Relaxed structures: Fr3Bi

In Fr3Bi, a fraction x of the Bi atoms was replaced by Sb. Every composition used one cell of 12 atoms with 3 of these sites, and the atoms and the lattice relaxed.

Fr3Bi (I4/mmm), relaxed in HSE06:
{"group": "I4/mmm", "cell": {"a": 6.805, "c": 9.625}, "sites": [["Bi", "2b", 0, 0, 0.5], ["Fr", "2a", 0, 0, 0], ["Fr", "4d", 0, 0.5, 0.25]]}

Fr3Bi (started in I4/mmm), relaxed in PBEsol:
{"group": "Fm-3m", "cell": {"a": 9.379}, "sites": [["Bi", "4b", 0, 0, 0.5], ["Fr", "4a", 0, 0, 0], ["Fr", "8c", 0.25, 0.25, 0.25]]}

Fr3Bi (started in I4/mmm), relaxed in r2SCAN:
{"group": "Fm-3m", "cell": {"a": 9.595}, "sites": [["Bi", "4b", 0, 0, 0.5], ["Fr", "4a", 0, 0, 0], ["Fr", "8c", 0.25, 0.25, 0.25]]}

Fr9Bi2Sb (Immm), relaxed in PBEsol:
{"group": "Immm", "cell": {"a": 6.596, "b": 9.336, "c": 19.79}, "sites": [["Bi", "4j", 0, 0.5, 0.1669], ["Fr", "2c", 0, 0, 0.5], ["Fr", "4g", 0, 0.2428, 0], ["Fr", "4i", 0, 0, 0.1718], ["Fr", "8l", 0, 0.2537, 0.3362], ["Sb", "2b", 0, 0.5, 0.5]]}

Fr9Bi2Sb (Immm), relaxed in r2SCAN:
{"group": "Immm", "cell": {"a": 6.748, "b": 9.553, "c": 20.253}, "sites": [["Bi", "4j", 0, 0.5, 0.1671], ["Fr", "2c", 0, 0, 0.5], ["Fr", "4g", 0, 0.2434, 0], ["Fr", "4i", 0, 0, 0.1716], ["Fr", "8l", 0, 0.2535, 0.3361], ["Sb", "2b", 0, 0.5, 0.5]]}

Fr9BiSb2 (Immm), relaxed in PBEsol:
{"group": "Immm", "cell": {"a": 6.562, "b": 9.286, "c": 19.688}, "sites": [["Bi", "2d", 0, 0.5, 0], ["Fr", "2a", 0, 0, 0], ["Fr", "4h", 0, 0.2566, 0.5], ["Fr", "4i", 0, 0, 0.3376], ["Fr", "8l", 0, 0.2468, 0.1692], ["Sb", "4j", 0, 0.5, 0.3337]]}

Fr9BiSb2 (Immm), relaxed in r2SCAN:
{"group": "Immm", "cell": {"a": 6.715, "b": 9.504, "c": 20.152}, "sites": [["Bi", "2d", 0, 0.5, 0], ["Fr", "2a", 0, 0, 0], ["Fr", "4h", 0, 0.2561, 0.5], ["Fr", "4i", 0, 0, 0.3374], ["Fr", "8l", 0, 0.2471, 0.1691], ["Sb", "4j", 0, 0.5, 0.3338]]}

Fr3Sb (I4/mmm), relaxed in HSE06:
{"group": "I4/mmm", "cell": {"a": 6.697, "c": 9.468}, "sites": [["Fr", "2a", 0, 0, 0], ["Fr", "4d", 0, 0.5, 0.25], ["Sb", "2b", 0, 0, 0.5]]}

Fr3Sb (started in I4/mmm), relaxed in PBEsol:
{"group": "Immm", "cell": {"a": 6.53, "b": 6.53, "c": 9.236}, "sites": [["Fr", "2a", 0, 0, 0], ["Fr", "4j", 0, 0.5, 0.25], ["Sb", "2c", 0, 0, 0.5]]}

Fr3Sb (I4/mmm), relaxed in r2SCAN:
{"group": "I4/mmm", "cell": {"a": 6.684, "c": 9.45}, "sites": [["Fr", "2a", 0, 0, 0], ["Fr", "4d", 0, 0.5, 0.25], ["Sb", "2b", 0, 0, 0.5]]}
